Relaxed structures from a DFT study of gaseous SnF; name: tin monofluoride

They can include metastable forms and fragments. An ion may have rearranged or come apart. Learned potentials proposed many of the starting structures.

The neutral form of SnF (1 F and 1 Sn atoms, doublet), relaxed in ωB97X-D3(BJ):
2
pbc="F F F"
Sn 0.063 0.966 -0.115
F -0.063 -0.966 0.115

The cation of SnF (1 F and 1 Sn atoms, charge +1, singlet), relaxed in ωB97X-D3(BJ):
2
pbc="F F F"
Sn 0.047 0.929 -0.115
F -0.047 -0.929 0.115

The anion of SnF (1 F and 1 Sn atoms, charge -1, triplet), relaxed in ωB97X-D3(BJ):
2
pbc="F F F"
Sn 0.079 1.01 -0.125
F -0.079 -1.01 0.125
